Relaxed structures: Pm-3m NdHg(110) on P-3m1 ZrSe2(0001)

6 cells of NdHg(110) on 10 of ZrSe2(0001), with [1-11] along [1-100]; the film is strained by +1.9% and −0.1% in the plane and −0.8% along its normal. The learned potential PET-MAD placed the film on the substrate, for up to three pairs of terminations. DFT then relaxed up to 6 Å on each side of the interface, with the rest of the substrate held and the rest of the film rigid, and the same atoms of each slab alone.

The interface (30 Hg, 30 Nd, 80 Se and 40 Zr atoms), relaxed in r2SCAN+rVV10:
180
Lattice="0 6.5747 0 -18.9795 0 0 0 0 50.4" pbc="T T F"
Se -17.08 1.095 7.516
Se -13.284 1.095 7.516
Se -9.488 1.095 7.516
Se -5.692 1.095 7.516
Se -1.897 1.095 7.516
Se -15.182 4.383 7.516
Se -11.386 4.383 7.516
Se -7.59 4.383 7.516
Se -3.795 4.383 7.516
Se 0.001 4.383 7.516
Zr -17.087 3.279 9.078
Zr -13.291 3.279 9.078
Zr -9.495 3.279 9.078
Zr -5.699 3.279 9.078
Zr -1.903 3.279 9.078
Zr -15.189 6.566 9.078
Zr -11.393 6.566 9.078
Zr -7.597 6.566 9.078
Zr -3.801 6.566 9.078
Zr -0.005 6.566 9.078
Se -15.185 2.193 10.636
Se -11.389 2.193 10.636
Se -7.593 2.193 10.636
Se -3.797 2.193 10.636
Se -0.002 2.193 10.636
Se -17.083 5.48 10.636
Se -13.287 5.48 10.636
Se -9.491 5.48 10.636
Se -5.695 5.48 10.636
Se -1.899 5.48 10.636
Se -17.081 1.096 13.654
Se -13.286 1.096 13.654
Se -9.49 1.096 13.654
Se -5.694 1.096 13.654
Se -1.898 1.096 13.654
Se -15.184 4.383 13.654
Se -11.388 4.383 13.654
Se -7.592 4.383 13.654
Se -3.796 4.383 13.654
Se 0 4.383 13.654
Zr -15.184 0 15.222
Zr -11.388 0 15.222
Zr -7.592 0 15.222
Zr -3.796 0 15.222
Zr 0 0 15.222
Zr -17.081 3.287 15.222
Zr -13.286 3.287 15.222
Zr -9.49 3.287 15.222
Zr -5.694 3.287 15.222
Zr -1.898 3.287 15.222
Se -15.184 2.192 16.789
Se -11.388 2.192 16.789
Se -7.592 2.192 16.789
Se -3.796 2.192 16.789
Se 0 2.192 16.789
Se -17.081 5.479 16.789
Se -13.286 5.479 16.789
Se -9.49 5.479 16.789
Se -5.694 5.479 16.789
Se -1.898 5.479 16.789
Se -17.081 1.096 19.847
Se -13.286 1.096 19.847
Se -9.49 1.096 19.847
Se -5.694 1.096 19.847
Se -1.898 1.096 19.847
Se -15.184 4.383 19.847
Se -11.388 4.383 19.847
Se -7.592 4.383 19.847
Se -3.796 4.383 19.847
Se 0 4.383 19.847
Zr -15.184 0 21.414
Zr -11.388 0 21.414
Zr -7.592 0 21.414
Zr -3.796 0 21.414
Zr 0 0 21.414
Zr -17.081 3.287 21.414
Zr -13.286 3.287 21.414
Zr -9.49 3.287 21.414
Zr -5.694 3.287 21.414
Zr -1.898 3.287 21.414
Se -15.184 2.192 22.982
Se -11.388 2.192 22.982
Se -7.592 2.192 22.982
Se -3.796 2.192 22.982
Se 0 2.192 22.982
Se -17.081 5.479 22.982
Se -13.286 5.479 22.982
Se -9.49 5.479 22.982
Se -5.694 5.479 22.982
Se -1.898 5.479 22.982
Se -5.706 1.116 25.862
Se -7.66 4.342 25.93
Se -3.756 4.375 25.92
Se -9.585 1.112 26.001
Se -1.856 1.06 25.964
Se -18.932 4.357 26.027
Se -17.052 1.037 26.122
Se -11.435 4.448 26.133
Se -13.309 1.137 26.221
Se -15.204 4.396 26.155
Zr -3.849 0.04 27.436
Zr -5.69 3.318 27.429
Zr -7.591 6.562 27.374
Zr -1.907 3.257 27.488
Zr -17.12 3.219 27.628
Zr -9.513 3.265 27.575
Zr -0.042 6.527 27.593
Zr -11.386 0.027 27.729
Zr -13.287 3.365 27.721
Zr -15.16 6.554 27.751
Se -7.538 2.091 29.052
Se -3.824 2.247 29.083
Se -5.695 5.493 29.126
Se -9.266 5.503 29.219
Se -2.077 5.463 29.153
Se -0.076 2.12 29.287
Se -15.254 2.235 29.341
Se -11.321 2.266 29.364
Se -17.224 5.415 29.366
Se -13.266 5.505 29.41
Nd -13.412 1.201 31.346
Nd -7.179 3.836 31.283
Nd -4.303 0.569 31.408
Nd -11.005 4.787 31.354
Nd -17.056 3.173 31.518
Nd -0.548 6.083 31.477
Hg -7.456 0.405 31.961
Hg -1.277 2.573 31.985
Hg -3.996 4.023 31.996
Hg -10.209 1.774 32.052
Hg -16.435 6.525 32.099
Hg -14.046 4.381 32.16
Hg -9.042 4.702 34.111
Hg -11.769 6.429 34.141
Hg -2.67 0.31 34.211
Hg -5.412 2.151 34.214
Hg -15.351 2.496 34.332
Hg -18.061 4.543 34.297
Nd -12.114 3.122 34.446
Nd -5.81 5.381 34.404
Nd -18.431 1.158 34.478
Nd -8.601 1.488 34.513
Nd -2.313 3.703 34.5
Nd -14.925 5.905 34.586
Hg -16.728 0.144 37.051
Hg -7.238 0.144 37.051
Nd -13.565 1.24 37.051
Nd -4.075 1.24 37.051
Hg -10.401 2.335 37.051
Hg -0.912 2.335 37.051
Nd -16.728 3.431 37.051
Nd -7.238 3.431 37.051
Hg -13.565 4.527 37.051
Hg -4.075 4.527 37.051
Nd -10.401 5.623 37.051
Nd -0.912 5.623 37.051
Nd -18.302 1.238 39.76
Nd -8.813 1.238 39.76
Nd -11.976 3.43 39.76
Nd -2.486 3.43 39.76
Nd -15.139 5.621 39.76
Nd -5.649 5.621 39.76
Hg -11.975 0.147 40.004
Hg -2.486 0.147 40.004
Hg -15.139 2.338 40.004
Hg -5.649 2.338 40.004
Hg -18.302 4.53 40.004
Hg -8.812 4.53 40.004
Hg -16.728 0.138 42.478
Hg -7.238 0.138 42.478
Hg -10.402 2.329 42.478
Hg -0.912 2.329 42.478
Hg -13.565 4.521 42.478
Hg -4.075 4.521 42.478
Nd -13.568 1.237 42.666
Nd -4.079 1.237 42.666
Nd -16.732 3.429 42.666
Nd -7.242 3.429 42.666
Nd -10.405 5.62 42.666
Nd -0.915 5.62 42.666

The strained slab of Pm-3m NdHg(110) alone (30 Hg and 30 Nd atoms), relaxed in r2SCAN+rVV10:
60
Lattice="0 6.5747 0 -18.9795 0 0 0 0 25.6" pbc="T T F"
Nd -13.59 1.231 7.544
Nd -4.114 1.209 7.532
Nd -16.767 3.402 7.531
Nd -7.263 3.422 7.545
Nd -10.441 5.592 7.531
Nd -0.936 5.614 7.545
Hg -16.756 0.119 7.626
Hg -7.284 0.133 7.625
Hg -10.429 2.31 7.626
Hg -0.958 2.325 7.625
Hg -13.61 4.517 7.626
Hg -4.103 4.501 7.625
Hg -11.956 0.193 10.059
Hg -2.478 0.202 10.061
Hg -15.131 2.394 10.061
Hg -5.629 2.384 10.06
Hg -18.281 4.577 10.06
Hg -8.805 4.584 10.061
Nd -18.309 1.274 10.193
Nd -8.812 1.282 10.198
Nd -11.982 3.465 10.194
Nd -2.485 3.474 10.198
Nd -15.138 5.666 10.198
Nd -5.656 5.656 10.193
Hg -16.754 0.13 12.792
Hg -7.265 0.13 12.792
Nd -13.591 1.225 12.792
Nd -4.101 1.225 12.792
Hg -10.428 2.321 12.792
Hg -0.938 2.321 12.792
Nd -16.754 3.417 12.792
Nd -7.265 3.417 12.792
Hg -13.591 4.513 12.792
Hg -4.101 4.513 12.792
Nd -10.428 5.608 12.792
Nd -0.938 5.608 12.792
Nd -18.329 1.224 15.501
Nd -8.839 1.224 15.501
Nd -12.002 3.415 15.501
Nd -2.513 3.415 15.501
Nd -15.166 5.607 15.501
Nd -5.676 5.607 15.501
Hg -12.002 0.133 15.745
Hg -2.512 0.133 15.745
Hg -15.165 2.324 15.745
Hg -5.675 2.324 15.745
Hg -18.328 4.516 15.745
Hg -8.838 4.516 15.745
Hg -16.755 0.124 18.219
Hg -7.265 0.124 18.219
Hg -10.428 2.315 18.219
Hg -0.938 2.315 18.219
Hg -13.591 4.507 18.219
Hg -4.102 4.507 18.219
Nd -13.595 1.223 18.407
Nd -4.105 1.223 18.407
Nd -16.758 3.414 18.407
Nd -7.268 3.414 18.407
Nd -10.431 5.606 18.407
Nd -0.942 5.606 18.407
